Relaxed surfaces of AsRh2 (Fm-3m)

Miller indices refer to the conventional cell with roughly a = 5.7 Å. A slab's termination, or an adsorbate's site, needn't be the most stable one. Unless it was free, the lattice is the bulk crystal's, which may come from another functional.

A (110) slab (5 As and 10 Rh atoms), relaxed in RPBE:
15
Lattice="4.0815 0 0 0 5.7721 0 0 0 22.503" pbc="T T F"
As 0 0 7.164
Rh 2.041 1.437 7.248
Rh 2.041 4.335 7.248
Rh 0 1.435 9.217
As 2.041 2.886 9.211
Rh 0 4.337 9.217
As 0 0 11.251
Rh 2.041 1.445 11.251
Rh 2.041 4.327 11.251
Rh 0 1.435 13.286
As 2.041 2.886 13.292
Rh 0 4.337 13.286
As 0 0 15.339
Rh 2.041 1.437 15.255
Rh 2.041 4.335 15.255

A (110) slab with H added as an adsorbate (10 As, 1 H and 20 Rh atoms), relaxed in RPBE with the first 18 atoms held:
31
Lattice="4.0815 5.7721 0 -4.0815 5.7721 0 0 0 22.503" pbc="T T F"
As 0 0 5.914
As 0 5.772 5.914
Rh -2.041 4.335 5.998
Rh 2.041 4.335 5.998
Rh -2.041 7.209 5.998
Rh 2.041 7.209 5.998
Rh 0 1.435 7.967
As -2.041 2.886 7.961
As 2.041 2.886 7.961
Rh 0 4.337 7.967
Rh 0 7.207 7.967
Rh 0 10.11 7.967
As 0 0 10.001
Rh -2.041 4.327 10.001
Rh 2.041 4.327 10.001
As 0 5.772 10.001
Rh -2.041 7.217 10.001
Rh 2.041 7.217 10.001
Rh -0.006 1.435 12.041
As -2.041 2.886 12.047
As 2.04 2.886 12.03
Rh -0.006 4.337 12.041
Rh 0.005 7.207 12.041
Rh 0.005 10.109 12.041
Rh 2.04 4.336 14.027
Rh -2.042 4.37 14.008
Rh -2.041 7.209 14.027
Rh 2.04 7.175 14.008
As -0.001 0 14.104
As -0.001 5.772 14.104
H -2.037 8.658 14.981

A (110) slab with S added as an adsorbate (10 As, 20 Rh and 1 S atoms), relaxed in RPBE with the first 18 atoms held:
31
Lattice="4.0815 5.7721 0 -4.0815 5.7721 0 0 0 22.503" pbc="T T F"
As 0 0 5.914
As 0 5.772 5.914
Rh -2.041 4.335 5.998
Rh 2.041 4.335 5.998
Rh -2.041 7.209 5.998
Rh 2.041 7.209 5.998
Rh 0 1.435 7.967
As -2.041 2.886 7.961
As 2.041 2.886 7.961
Rh 0 4.337 7.967
Rh 0 7.207 7.967
Rh 0 10.11 7.967
As 0 0 10.001
Rh -2.041 4.327 10.001
Rh 2.041 4.327 10.001
As 0 5.772 10.001
Rh -2.041 7.217 10.001
Rh 2.041 7.217 10.001
Rh 0.032 1.437 12.045
As -2.041 2.886 12.047
As 2.041 2.886 12.035
Rh 0.032 4.335 12.045
Rh -0.032 7.209 12.045
Rh -0.032 10.108 12.045
Rh -2.041 4.399 13.971
Rh 2.041 7.145 13.971
As 0 0 14.089
Rh 2.041 4.31 14.143
As 0 5.772 14.089
Rh -2.041 7.234 14.143
S 2.041 2.886 15.843

A (110) slab with S added as an adsorbate (10 As, 20 Rh and 1 S atoms), relaxed in RPBE with the first 18 atoms held:
31
Lattice="4.0815 5.7721 0 -4.0815 5.7721 0 0 0 22.503" pbc="T T F"
As 0 0 5.914
As 0 5.772 5.914
Rh -2.041 4.335 5.998
Rh 2.041 4.335 5.998
Rh -2.041 7.209 5.998
Rh 2.041 7.209 5.998
Rh 0 1.435 7.967
As -2.041 2.886 7.961
As 2.041 2.886 7.961
Rh 0 4.337 7.967
Rh 0 7.207 7.967
Rh 0 10.11 7.967
As 0 0 10.001
Rh -2.041 4.327 10.001
Rh 2.041 4.327 10.001
As 0 5.772 10.001
Rh -2.041 7.217 10.001
Rh 2.041 7.217 10.001
Rh 0 1.392 12.003
Rh 0 4.382 12.004
As -2.004 2.886 12.05
As 2.004 2.886 12.05
Rh 0 7.248 12.078
Rh 0 10.069 12.079
Rh -1.807 4.3 14.123
Rh 1.807 4.3 14.123
As 0 6.021 14.134
Rh -2.274 7.239 14.12
Rh 2.274 7.239 14.12
As 0 11.292 14.136
S 0 2.882 15.135
